Relaxed structures from a DFT study of Ga on As's site at the perfect screw dislocation in GaAs (F-43m)

They can include metastable forms and reference structures, such as a clean host or a free molecule. Learned potentials proposed many of the starting structures, and made any amorphous part.

The defect in the dipole's cell (As287Ga289, charge -2), relaxed in r2SCAN:
576
Lattice="21.2493 -19.6576 2.0034 20.655 19.6576 -2.0062 0 0 16.0337" pbc="T T T"
Ga 30.106 10.232 -0.969
As 27.775 9.467 -0.754
Ga 13.844 6.886 -0.672
As 13.85 9.334 -0.738
As 25.469 6.178 -0.563
Ga 16.161 10.177 -0.592
Ga 23.128 10.259 -0.568
As 16.16 12.63 -0.555
Ga 25.43 13.561 -0.593
As 18.514 6.121 -0.504
Ga 20.826 6.962 -0.488
As 20.814 9.418 -0.529
As 23.116 12.717 -0.506
Ga 18.466 13.474 -0.468
Ga 18.544 3.669 -0.362
As 18.444 15.927 -0.32
Ga 20.74 16.783 -0.291
Ga 40.739 0.4 0.036
As 20.672 19.232 -0.022
Ga 5.789 0.487 0.111
As 25.705 -3.654 0.373
Ga 14.12 -2.954 0.38
Ga 28.027 -2.806 0.439
Ga 30.037 0.502 0.351
As 5.687 2.926 0.384
Ga 35.964 3.596 0.44
As 33.665 2.72 0.618
Ga 8.002 3.702 0.617
As 11.851 -3.881 0.692
As 8.01 6.167 0.729
As 30.409 -6.934 0.825
Ga 11.809 -6.297 0.774
Ga 31.287 6.951 0.908
As 10.338 9.406 0.978
As 31.289 9.413 0.987
As 9.458 -6.968 1.121
Ga 10.331 6.947 1.059
Ga 32.723 -6.139 1.203
As 28.941 6.249 1.216
Ga 12.671 10.176 1.213
As 32.706 -3.666 1.287
As 12.728 2.785 1.328
Ga 28.969 3.819 1.283
Ga 26.616 10.283 1.29
As 15.023 6.084 1.376
Ga 24.307 6.994 1.448
As 17.33 9.374 1.429
As 24.298 9.453 1.421
As 26.615 12.746 1.363
Ga 14.985 13.449 1.434
Ga 7.04 -2.765 1.527
Ga 15.034 3.629 1.521
As 21.993 6.153 1.525
Ga 17.337 6.919 1.477
Ga 19.642 10.215 1.477
As 19.631 12.668 1.529
Ga 21.938 13.513 1.524
As 4.74 -3.637 1.584
Ga 35.032 -2.926 1.59
As 26.67 2.902 1.578
As 10.711 -0.566 1.659
As 19.712 2.849 1.68
Ga 22.018 3.696 1.664
As 21.904 15.966 1.682
As 34.891 -0.48 1.91
Ga 12.945 0.37 1.915
Ga 26.617 0.428 1.897
As 17.498 -0.454 2.021
As 24.341 -0.397 1.981
Ga 2.288 0.441 2.008
Ga 19.792 0.401 1.967
Ga 37.21 0.366 2.012
As 6.96 -0.329 2.094
As 20.008 -16.806 2.297
Ga 22.306 -15.951 2.31
As 22.198 -3.691 2.28
Ga 17.567 -2.905 2.27
Ga 24.505 -2.837 2.314
As 22.284 -13.496 2.445
As 19.921 -6.989 2.439
Ga 22.233 -6.144 2.439
As 15.266 -3.752 2.401
As 37.165 2.81 2.395
Ga 4.532 3.735 2.406
Ga 17.618 -12.748 2.495
Ga 24.594 -12.657 2.515
As 17.617 -10.287 2.544
As 24.594 -10.2 2.543
Ga 19.929 -9.445 2.49
Ga 15.276 -6.206 2.539
As 15.305 -13.59 2.597
As 26.915 -6.898 2.597
As 29.272 -3.617 2.595
Ga 10.61 -2.912 2.612
Ga 26.909 -9.351 2.673
As 9.176 3.016 2.719
Ga 32.478 3.628 2.744
Ga 12.962 -9.478 2.763
As 12.966 -7.026 2.775
Ga 29.25 -6.082 2.772
As 32.472 6.1 2.844
Ga 30.024 0.608 2.912
Ga 30.111 10.248 3.042
Ga 9.077 0.611 3.066
As 11.525 6.109 3.133
As 33.924 -7.035 3.205
Ga 8.288 -6.098 3.189
Ga 11.525 3.644 3.227
Ga 31.579 -2.904 3.349
As 30.126 3.017 3.261
Ga 13.846 6.914 3.336
Ga 27.782 7.013 3.269
As 13.838 9.371 3.267
As 27.78 9.471 3.267
As 8.314 -3.626 3.362
As 25.468 6.184 3.446
Ga 16.157 10.188 3.414
Ga 23.124 10.252 3.442
Ga 25.426 13.554 3.407
As 18.507 6.11 3.505
Ga 20.82 6.955 3.519
As 20.811 9.411 3.48
As 16.149 12.641 3.451
As 23.116 12.708 3.501
Ga 18.458 13.481 3.54
As 36.224 -3.757 3.575
Ga 3.545 -2.831 3.649
As 16.219 2.808 3.585
Ga 18.532 3.654 3.649
Ga 25.497 3.725 3.565
Ga 38.521 -2.909 3.702
As 23.186 2.887 3.686
As 18.431 15.934 3.69
Ga 20.728 16.788 3.72
As 27.904 -0.329 3.892
As 38.456 -0.457 3.954
As 3.394 -0.392 3.991
As 20.954 -0.425 3.992
Ga 16.261 0.37 3.965
Ga 23.235 0.435 3.965
Ga 40.745 0.398 4.005
As 20.646 19.238 3.992
As 13.933 -0.482 4.067
Ga 5.658 0.443 4.075
Ga 33.891 0.353 4.06
As 23.481 -16.768 4.289
Ga 18.818 -16.004 4.334
As 18.733 -3.728 4.288
Ga 21.034 -2.875 4.254
As 31.653 -0.57 4.328
Ga 18.758 -6.182 4.436
As 25.695 -3.636 4.382
Ga 14.076 -2.926 4.387
Ga 28.006 -2.766 4.441
As 5.71 2.91 4.394
As 18.797 -13.545 4.477
As 25.762 -13.47 4.526
Ga 21.107 -12.699 4.458
As 21.103 -10.241 4.497
Ga 23.418 -9.397 4.53
As 16.449 -7.023 4.528
As 23.411 -6.941 4.469
Ga 35.974 3.62 4.466
Ga 14.139 -12.769 4.647
Ga 16.452 -9.479 4.566
Ga 25.729 -6.093 4.556
Ga 28.075 -12.647 4.695
As 14.142 -10.313 4.716
As 28.078 -10.197 4.7
As 11.742 -3.661 4.679
As 33.672 2.776 4.654
Ga 7.997 3.837 4.677
As 30.415 -6.963 4.844
Ga 11.757 -6.147 4.775
As 7.988 6.258 4.753
Ga 30.406 -9.414 4.93
Ga 31.281 6.934 4.913
As 10.341 9.413 4.989
As 31.286 9.4 4.989
As 9.449 -6.944 5.138
Ga 10.335 6.96 5.066
Ga 32.769 -6.289 5.203
As 28.953 6.178 5.235
Ga 12.671 10.181 5.25
As 32.801 -3.875 5.282
Ga 28.958 3.712 5.348
Ga 26.602 10.297 5.294
As 12.721 2.736 5.368
As 15.015 6.071 5.381
As 17.327 9.372 5.433
As 24.293 9.449 5.43
As 26.599 12.748 5.374
Ga 7.061 -2.807 5.502
Ga 15.031 3.608 5.537
As 21.988 6.155 5.533
Ga 17.332 6.915 5.485
Ga 24.301 6.99 5.458
Ga 19.641 10.215 5.484
As 19.632 12.672 5.533
Ga 14.982 13.445 5.453
Ga 21.942 13.518 5.529
As 4.747 -3.651 5.585
Ga 35.073 -2.959 5.597
As 26.642 2.918 5.587
Ga 9.042 0.56 5.673
As 19.71 2.848 5.684
Ga 22.017 3.7 5.668
As 21.914 15.974 5.683
As 35.128 -0.511 5.944
Ga 19.775 0.398 5.941
Ga 26.737 0.471 5.874
As 17.493 -0.463 5.967
As 6.835 -0.386 6.026
As 24.424 -0.38 5.982
Ga 2.28 0.439 6.048
Ga 37.371 0.364 6.025
Ga 12.85 0.331 6.131
As 20.004 -16.811 6.301
Ga 22.304 -15.961 6.313
As 22.202 -3.684 6.293
Ga 17.558 -2.911 6.265
Ga 24.507 -2.825 6.33
As 15.259 -3.762 6.382
As 37.187 2.803 6.401
Ga 4.527 3.731 6.388
As 22.283 -13.505 6.451
Ga 17.621 -12.741 6.507
Ga 24.594 -12.661 6.524
Ga 19.931 -9.441 6.502
As 19.922 -6.984 6.451
Ga 15.274 -6.216 6.533
Ga 22.235 -6.139 6.45
As 15.31 -13.574 6.618
As 17.618 -10.281 6.558
As 24.588 -10.208 6.55
As 26.901 -6.926 6.6
As 29.227 -3.648 6.58
Ga 12.958 -9.485 6.737
Ga 26.907 -9.38 6.676
As 12.957 -7.028 6.721
As 9.171 2.873 6.652
Ga 29.225 -6.102 6.775
Ga 10.608 -3.012 6.826
Ga 32.423 3.626 6.8
As 31.628 -0.579 6.938
As 32.456 6.099 6.858
Ga 30.107 10.234 7.048
As 10.696 -0.587 7.082
As 11.509 6.105 7.138
Ga 8.267 -6.104 7.211
Ga 31.574 -3.011 7.185
Ga 11.48 3.645 7.203
Ga 27.768 7.039 7.242
As 33.918 -7.034 7.267
As 30.108 2.871 7.318
Ga 13.842 6.892 7.342
As 13.845 9.342 7.275
As 27.771 9.482 7.258
As 8.271 -3.647 7.403
Ga 16.158 10.18 7.423
Ga 25.429 13.561 7.425
As 18.514 6.122 7.514
As 25.466 6.181 7.452
Ga 20.826 6.962 7.531
As 20.813 9.419 7.49
Ga 23.127 10.26 7.451
As 16.154 12.632 7.461
As 23.115 12.718 7.513
Ga 18.461 13.476 7.547
As 36.215 -3.766 7.611
As 16.243 2.815 7.601
Ga 25.488 3.721 7.6
Ga 38.511 -2.913 7.721
Ga 3.56 -2.824 7.651
As 23.176 2.886 7.691
Ga 18.545 3.669 7.657
As 18.44 15.928 7.696
Ga 20.736 16.783 7.723
Ga 33.799 0.303 7.89
Ga 23.218 0.433 7.937
As 38.467 -0.467 8.015
As 3.488 -0.38 8.005
As 20.922 -0.422 7.985
As 27.78 -0.401 7.958
Ga 16.428 0.379 7.969
Ga 40.737 0.396 8.037
As 20.664 19.232 7.989
As 14.186 -0.503 8.055
Ga 5.789 0.486 8.129
As 23.472 -16.768 8.301
Ga 18.826 -15.998 8.344
As 18.718 -3.723 8.294
Ga 21.021 -2.872 8.26
Ga 18.748 -6.179 8.445
As 25.683 -3.661 8.385
Ga 14.121 -2.954 8.397
Ga 29.979 0.575 8.375
As 5.687 2.926 8.401
As 18.802 -13.543 8.485
As 25.762 -13.472 8.537
Ga 21.11 -12.701 8.464
As 21.101 -10.246 8.504
Ga 23.414 -9.405 8.539
As 16.436 -7.017 8.537
As 23.402 -6.953 8.477
Ga 28.003 -2.829 8.486
Ga 35.961 3.592 8.465
Ga 16.441 -9.476 8.576
Ga 25.717 -6.112 8.564
As 33.658 2.721 8.643
Ga 8.002 3.702 8.634
Ga 14.124 -12.755 8.662
Ga 28.069 -12.628 8.739
As 14.121 -10.288 8.725
As 28.075 -10.182 8.727
As 11.852 -3.88 8.709
As 8.009 6.166 8.747
As 30.403 -6.949 8.848
Ga 11.81 -6.296 8.791
Ga 30.409 -9.404 8.941
Ga 31.288 6.951 8.93
As 10.337 9.407 8.997
As 31.291 9.414 9.002
As 9.459 -6.966 9.138
Ga 10.33 6.949 9.077
Ga 32.718 -6.146 9.211
As 28.933 6.278 9.219
Ga 12.669 10.186 9.23
As 32.684 -3.692 9.323
As 12.728 2.786 9.347
Ga 28.948 3.857 9.289
Ga 26.617 10.283 9.312
As 15.02 6.09 9.393
As 17.326 9.377 9.446
As 24.298 9.454 9.439
As 26.616 12.745 9.382
Ga 14.976 13.458 9.45
Ga 7.04 -2.764 9.546
Ga 15.033 3.634 9.537
As 21.995 6.153 9.543
Ga 17.336 6.923 9.494
Ga 24.309 6.995 9.466
Ga 19.639 10.218 9.495
As 19.626 12.672 9.546
Ga 21.934 13.515 9.542
As 4.74 -3.637 9.603
Ga 35.013 -2.926 9.6
As 26.666 2.9 9.588
As 10.711 -0.565 9.677
As 19.714 2.849 9.698
Ga 22.02 3.695 9.683
As 21.899 15.968 9.7
As 34.915 -0.491 9.937
Ga 12.945 0.371 9.933
Ga 26.606 0.422 9.912
As 17.501 -0.454 10.039
As 24.328 -0.401 9.986
Ga 2.281 0.439 10.022
Ga 19.796 0.401 9.985
Ga 37.215 0.358 10.014
As 6.958 -0.329 10.113
As 20.003 -16.811 10.315
Ga 22.301 -15.957 10.326
As 22.191 -3.695 10.297
Ga 17.569 -2.905 10.288
Ga 24.497 -2.841 10.333
As 15.268 -3.751 10.418
As 37.159 2.805 10.418
Ga 4.53 3.734 10.423
As 22.278 -13.503 10.462
Ga 17.615 -12.751 10.514
Ga 24.587 -12.666 10.532
Ga 19.926 -9.448 10.508
As 19.917 -6.992 10.456
Ga 22.228 -6.147 10.456
As 15.302 -13.592 10.617
As 17.614 -10.29 10.562
As 24.583 -10.212 10.559
As 26.894 -6.921 10.611
Ga 15.278 -6.206 10.555
As 29.253 -3.649 10.575
Ga 10.611 -2.912 10.629
Ga 26.895 -9.366 10.69
As 9.175 3.017 10.737
Ga 12.964 -9.477 10.78
As 12.967 -7.026 10.791
Ga 29.217 -6.089 10.78
Ga 32.465 3.62 10.804
As 32.475 6.097 10.861
Ga 30.095 0.62 10.954
Ga 9.075 0.612 11.083
Ga 30.112 10.246 11.059
As 33.916 -7.029 11.225
Ga 8.288 -6.098 11.207
As 30.098 3.041 11.24
Ga 11.524 3.646 11.245
As 11.524 6.112 11.151
Ga 31.548 -2.781 11.338
Ga 27.788 7.006 11.293
As 13.834 9.378 11.287
As 27.783 9.466 11.288
As 8.314 -3.626 11.38
Ga 13.844 6.921 11.353
Ga 16.153 10.194 11.432
Ga 25.426 13.552 11.426
As 18.507 6.111 11.521
As 25.472 6.183 11.463
Ga 20.821 6.955 11.537
As 20.81 9.411 11.497
Ga 23.124 10.252 11.459
As 16.144 12.647 11.468
As 23.114 12.709 11.518
As 36.216 -3.752 11.59
As 16.22 2.809 11.601
Ga 25.502 3.723 11.58
Ga 18.452 13.486 11.558
Ga 38.511 -2.904 11.716
Ga 3.542 -2.832 11.667
As 23.191 2.884 11.704
Ga 18.533 3.655 11.666
As 18.425 15.94 11.707
Ga 20.722 16.791 11.738
As 27.901 -0.311 11.886
As 38.453 -0.453 11.971
As 3.387 -0.392 12.009
As 20.961 -0.425 12.012
Ga 16.264 0.371 11.982
Ga 23.245 0.432 11.981
Ga 40.739 0.398 12.021
As 20.638 19.241 12.014
As 13.935 -0.482 12.084
Ga 33.838 0.304 12.101
Ga 5.652 0.443 12.093
As 23.478 -16.77 12.306
As 18.736 -3.727 12.306
Ga 21.038 -2.874 12.274
Ga 31.643 -0.544 12.311
Ga 18.808 -16.007 12.351
As 25.699 -3.636 12.392
Ga 14.077 -2.926 12.404
Ga 28.009 -2.749 12.413
As 5.709 2.911 12.411
As 18.796 -13.546 12.495
As 25.761 -13.471 12.543
Ga 21.105 -12.7 12.475
As 21.101 -10.242 12.514
Ga 23.415 -9.399 12.547
As 16.45 -7.021 12.545
As 23.408 -6.942 12.486
Ga 18.759 -6.181 12.454
Ga 35.966 3.639 12.489
Ga 16.453 -9.477 12.583
Ga 25.725 -6.092 12.57
Ga 14.139 -12.766 12.669
Ga 28.074 -12.646 12.713
As 14.143 -10.31 12.733
As 28.078 -10.196 12.716
As 11.743 -3.661 12.695
As 33.692 2.774 12.69
Ga 7.996 3.839 12.695
Ga 11.758 -6.147 12.792
As 7.988 6.259 12.77
Ga 30.404 -9.399 12.945
As 30.419 -6.951 12.851
Ga 31.285 6.931 12.93
As 10.342 9.42 13.005
As 31.286 9.398 13.006
Ga 10.334 6.965 13.083
As 9.45 -6.945 13.155
Ga 32.778 -6.265 13.236
As 32.806 -3.869 13.271
As 28.962 6.157 13.258
Ga 12.673 10.182 13.279
Ga 26.606 10.289 13.316
As 12.721 2.736 13.384
Ga 28.973 3.68 13.367
As 15.015 6.072 13.396
As 17.326 9.374 13.448
As 24.294 9.447 13.447
As 26.6 12.743 13.393
Ga 7.059 -2.807 13.519
As 21.99 6.153 13.549
Ga 17.331 6.916 13.501
Ga 24.304 6.987 13.475
Ga 19.64 10.216 13.5
As 19.631 12.673 13.548
Ga 14.983 13.451 13.477
Ga 21.941 13.519 13.546
As 4.746 -3.653 13.602
Ga 35.058 -2.948 13.616
As 26.647 2.916 13.605
Ga 15.03 3.609 13.552
Ga 9.04 0.559 13.689
As 19.713 2.848 13.702
Ga 22.021 3.697 13.685
As 21.913 15.975 13.699
Ga 26.744 0.467 13.868
As 17.497 -0.462 13.985
As 35.159 -0.503 13.969
As 6.833 -0.386 14.042
As 24.433 -0.382 14.007
Ga 19.781 0.398 13.96
Ga 12.849 0.331 14.147
Ga 2.274 0.441 14.068
Ga 37.38 0.363 14.058
As 20.002 -16.81 14.317
Ga 22.301 -15.96 14.329
As 22.211 -3.681 14.313
Ga 17.56 -2.91 14.282
Ga 24.52 -2.826 14.343
As 15.26 -3.761 14.399
As 37.191 2.807 14.415
Ga 4.527 3.734 14.404
As 22.284 -13.504 14.468
Ga 17.627 -12.728 14.525
Ga 24.595 -12.659 14.54
Ga 19.935 -9.434 14.52
As 19.927 -6.979 14.47
Ga 22.239 -6.136 14.468
As 15.321 -13.557 14.638
As 17.625 -10.271 14.576
As 24.59 -10.205 14.566
As 26.908 -6.918 14.612
Ga 15.274 -6.215 14.55
As 29.247 -3.627 14.572
Ga 26.91 -9.373 14.69
As 12.957 -7.027 14.739
As 9.17 2.872 14.668
Ga 12.958 -9.485 14.754
Ga 29.231 -6.079 14.776
Ga 10.608 -3.013 14.842
Ga 32.445 3.627 14.797
As 31.64 -0.547 14.909
As 32.458 6.101 14.878
As 10.695 -0.588 15.097
Ga 8.267 -6.106 15.227
Ga 31.599 -2.954 15.165
Ga 11.479 3.644 15.219
As 11.509 6.104 15.153
As 33.923 -7.035 15.297
Ga 27.778 7.017 15.265
As 8.271 -3.649 15.419
As 30.132 2.843 15.354
As 36.219 -3.759 15.626
As 16.243 2.814 15.616
Ga 25.494 3.718 15.616
Ga 38.511 -2.909 15.745
Ga 3.559 -2.823 15.667
As 23.18 2.885 15.711
Ga 33.761 0.286 15.879
As 3.487 -0.379 16.021
As 20.929 -0.421 16.007
As 27.798 -0.385 15.982
Ga 16.427 0.379 15.984
Ga 23.228 0.432 15.958
As 14.185 -0.504 16.071
As 38.469 -0.462 16.052
As 23.472 -16.765 16.317
As 18.721 -3.721 16.312
Ga 21.026 -2.87 16.277
Ga 18.827 -15.993 16.361
As 18.807 -13.537 16.501
Ga 21.114 -12.696 16.481
As 21.108 -10.241 16.521
As 23.413 -6.946 16.495
Ga 18.749 -6.176 16.462
As 25.764 -13.468 16.554
Ga 16.443 -9.472 16.593
Ga 23.42 -9.399 16.556
As 16.437 -7.014 16.555
Ga 25.73 -6.105 16.577
Ga 14.125 -12.75 16.678
As 14.122 -10.283 16.743
As 28.079 -10.175 16.741
Ga 28.071 -12.623 16.755
Ga 30.413 -9.394 16.956
